Relaxed structures: Ti3SiC2 on CdSe(10-10)

The contact is strained to fit the semiconductor's face, in one or more orientations, and the learned potential PET-MAD chose the terminations. DFT then relaxed each cell, with the semiconductor's middle held.

A periodic cell with two interfaces (C66Cd37Se41Si22Ti99), relaxed in r2SCAN:
265
Lattice="4.3461 7.0889 0 -8.6922 7.0889 0 -4.432 2.227 48.1664" pbc="T T T"
Se 0 0.879 0.627
Cd -4.346 3.544 0.627
Cd 0 3.544 0.627
Se -4.346 7.968 0.627
Se 0 7.968 0.627
Cd -4.346 10.633 0.627
Se -4.346 4.424 3.136
Se 0 4.424 3.136
Cd -8.692 7.089 3.136
Cd -4.346 7.089 3.136
Cd 0 7.089 3.136
Se -4.346 11.513 3.136
Cd -2.173 3.544 4.391
Se -6.519 7.968 4.391
Se -2.173 7.968 4.391
Se 2.173 7.968 4.391
Cd -6.519 10.633 4.391
Cd -2.173 10.633 4.391
Se -2.202 4.416 6.852
Cd -2.37 7.069 6.889
Cd 2.227 7.081 6.943
Cd -6.397 7.154 6.932
Se -6.509 11.528 6.85
Se -2.207 11.536 6.911
Cd -0.014 10.338 7.631
Cd -4.393 10.321 7.736
Se -0.091 7.81 8.12
Se -8.626 7.986 8.068
Cd 0.004 3.604 8.216
Se -4.346 7.86 8.373
Cd -0.052 4.442 10.734
Cd -0.541 7.782 10.746
Cd -8.396 8.107 10.692
Se -2.555 2.513 11.208
Se -3.046 5.956 11.195
Se 2.278 6.217 11.191
Se -5.846 9.874 11.197
Se -2.559 12.221 11.211
Ti -5.382 11.843 13.034
Ti -1.428 0.907 13.052
Ti -1.844 4.125 13.071
Ti -4.616 5.436 13.109
Ti 0.581 6.042 13.129
Ti -2.187 7.29 13.132
Ti 0.164 9.253 13.141
Ti -7.719 9.893 13.092
Ti -7.321 6.682 13.16
Ti -4.961 8.669 13.152
Ti -2.559 10.614 13.166
C -0.78 2.628 14.137
C -3.557 3.925 14.139
C -7.076 11.634 14.134
C -4.71 13.558 14.134
C -1.177 5.841 14.166
C -3.929 7.101 14.176
C 1.211 7.774 14.152
C -6.681 8.436 14.164
C -1.573 9.061 14.179
C -4.308 10.345 14.156
C -6.32 5.186 14.26
Ti -0.11 4.326 15.444
Ti -8.418 8.21 15.448
Ti -2.476 2.403 15.451
Ti -2.878 5.614 15.464
Ti -5.639 6.909 15.482
Ti -0.505 7.56 15.469
Ti -3.262 8.835 15.474
Ti -6.035 10.146 15.463
Ti -0.901 10.779 15.484
Ti -3.682 12.073 15.476
Ti -6.422 13.357 15.456
C -1.821 4.116 16.717
C -4.589 5.407 16.746
C 0.551 6.051 16.718
C -7.356 6.702 16.74
C -2.215 7.336 16.739
C -10.119 7.986 16.715
C -4.984 8.63 16.738
C 0.158 9.275 16.739
C -7.75 9.92 16.719
C -5.384 11.856 16.731
C -2.614 10.559 16.751
Ti -0.784 2.616 17.802
Ti -3.541 3.903 17.821
Ti -6.317 5.199 17.833
Ti -1.173 5.833 17.809
Ti -3.941 7.127 17.826
Ti 1.197 7.774 17.814
Ti -6.716 8.419 17.814
Ti -1.57 9.059 17.829
Ti -4.345 10.353 17.824
Ti -7.109 11.637 17.815
Ti -4.742 13.578 17.818
Si -2.519 2.392 19.835
Si -0.177 4.317 19.83
Si -2.92 5.605 19.836
Si -5.714 6.909 19.835
Si -0.551 7.529 19.833
Si -8.475 8.193 19.833
Si -3.338 8.839 19.835
Si -6.103 10.124 19.835
Si -0.959 10.768 19.836
Si -3.734 12.067 19.837
Si -6.498 13.344 19.837
Ti -3.545 3.904 21.843
Ti -6.314 5.194 21.843
Ti -1.174 5.835 21.846
Ti -3.943 7.126 21.841
Ti 1.196 7.77 21.845
Ti -6.712 8.417 21.847
Ti -1.571 9.058 21.84
Ti -9.472 9.705 21.849
Ti -4.34 10.351 21.843
Ti -7.104 11.637 21.843
Ti -4.734 13.573 21.846
C -1.822 4.117 22.937
C -4.588 5.407 22.932
C 0.549 6.051 22.937
C -7.354 6.696 22.935
C -2.217 7.339 22.931
C -10.118 7.985 22.937
C -4.984 8.629 22.934
C 0.154 9.273 22.931
C -7.748 9.917 22.938
C -2.613 10.561 22.932
C -5.38 11.852 22.935
Ti -2.482 2.397 24.213
Ti -5.248 3.688 24.21
Ti -2.878 5.621 24.211
Ti -5.643 6.91 24.212
Ti -0.506 7.554 24.211
Ti -8.409 8.197 24.216
Ti -3.272 8.845 24.209
Ti -6.037 10.132 24.212
Ti -8.803 11.421 24.213
Ti -3.667 12.065 24.213
Ti -6.432 13.353 24.213
C -3.537 3.903 25.486
C -6.302 5.19 25.488
C -1.167 5.835 25.488
C -3.931 7.123 25.488
C 1.204 7.769 25.489
C -6.696 8.413 25.492
C -1.562 9.057 25.486
C -9.464 9.702 25.493
C -4.326 10.345 25.491
C -7.093 11.635 25.493
C -4.722 13.569 25.493
Ti -1.814 4.118 26.579
Ti -4.579 5.404 26.579
Ti -7.342 6.692 26.582
Ti -2.205 7.337 26.577
Ti -10.113 7.982 26.584
Ti -4.968 8.624 26.581
Ti 0.162 9.272 26.577
Ti -7.737 9.916 26.581
Ti -2.6 10.558 26.58
Ti -5.366 11.847 26.583
Ti -8.135 13.139 26.581
Si -2.449 2.418 28.592
Si -5.179 3.691 28.597
Si -2.829 5.636 28.595
Si -5.583 6.91 28.594
Si -0.442 7.572 28.596
Si -8.354 8.211 28.588
Si -3.192 8.848 28.595
Si -5.97 10.133 28.59
Si -8.755 11.44 28.59
Si -3.601 12.064 28.59
Si -6.382 13.365 28.591
Ti -1.819 4.122 30.61
Ti -4.579 5.398 30.618
Ti -7.344 6.69 30.596
Ti -2.203 7.34 30.622
Ti -10.12 7.99 30.593
Ti -4.963 8.622 30.608
Ti 0.159 9.276 30.621
Ti -7.737 9.92 30.598
Ti -2.594 10.555 30.615
Ti -5.365 11.849 30.596
Ti -8.137 13.145 30.604
C -3.538 3.905 31.716
C -6.3 5.184 31.702
C -1.173 5.841 31.705
C -3.93 7.12 31.706
C -6.697 8.405 31.679
C -1.563 9.06 31.717
C -9.469 9.706 31.682
C -4.323 10.343 31.693
C -7.096 11.64 31.68
C -4.724 13.564 31.68
C -7.491 14.864 31.703
Ti -8.416 8.188 32.932
Ti -6.025 10.13 32.946
Ti -8.805 11.432 32.946
Ti -6.442 13.369 32.943
Ti -5.252 3.676 33.003
Ti -2.882 5.621 32.981
Ti -5.647 6.88 32.955
Ti -0.507 7.575 32.98
Ti -3.265 8.856 32.99
Ti -11.184 9.49 32.969
Ti -3.665 12.048 32.962
C -7.361 6.675 34.237
C -10.104 7.999 34.244
C -7.736 9.921 34.201
C -1.8 4.101 34.287
C -4.582 5.398 34.3
C -2.228 7.352 34.28
C -5.002 8.629 34.261
C 0.164 9.281 34.3
C -2.632 10.559 34.297
C -5.393 11.85 34.25
C -8.139 13.145 34.261
Ti -6.741 8.399 35.23
Ti -1.164 5.887 35.314
Ti -9.092 6.433 35.264
Ti -3.973 7.157 35.316
Ti -9.455 9.702 35.258
Ti -7.113 11.602 35.271
Ti -7.483 14.862 35.337
Ti -3.545 3.904 35.373
Ti -6.334 5.158 35.355
Ti -1.568 9.057 35.418
Ti -4.352 10.346 35.388
Se -0.471 7.494 37.201
Se -3.464 8.789 37.239
Se -3.874 12.239 37.236
Se -5.179 3.808 37.294
Se -10.755 9.263 37.336
Se -6.634 9.901 37.288
Cd -5.916 6.84 37.618
Cd -8.962 11.463 37.642
Cd -6.481 13.318 37.605
Cd -2.898 5.661 37.661
Cd -2.317 9.155 39.722
Se -2.379 6.49 40.133
Cd -11.057 9.162 40.077
Cd -6.498 9.511 40.087
Se -6.505 6.864 40.179
Se -6.624 13.605 40.201
Se -4.569 2.974 41.18
Se -8.834 10.151 41.174
Se -4.277 10.245 41.238
Cd -8.876 12.796 41.335
Cd -4.316 12.887 41.262
Cd -4.511 5.619 41.369
Se -8.778 6.651 43.775
Se -4.432 6.651 43.775
Cd -8.778 9.315 43.775
Cd -4.432 9.315 43.775
Cd -0.086 9.315 43.775
Se -8.778 13.74 43.775
Cd -6.605 5.771 45.03
Cd -2.259 5.771 45.03
Se -10.951 10.195 45.03
Se -6.605 10.195 45.03
Se -2.259 10.195 45.03
Cd -6.605 12.86 45.03
Se -6.605 6.651 47.539
Se -2.259 6.651 47.539
Cd -10.951 9.315 47.539
Cd -6.605 9.315 47.539
Cd -2.259 9.315 47.539
Se -6.605 13.74 47.539
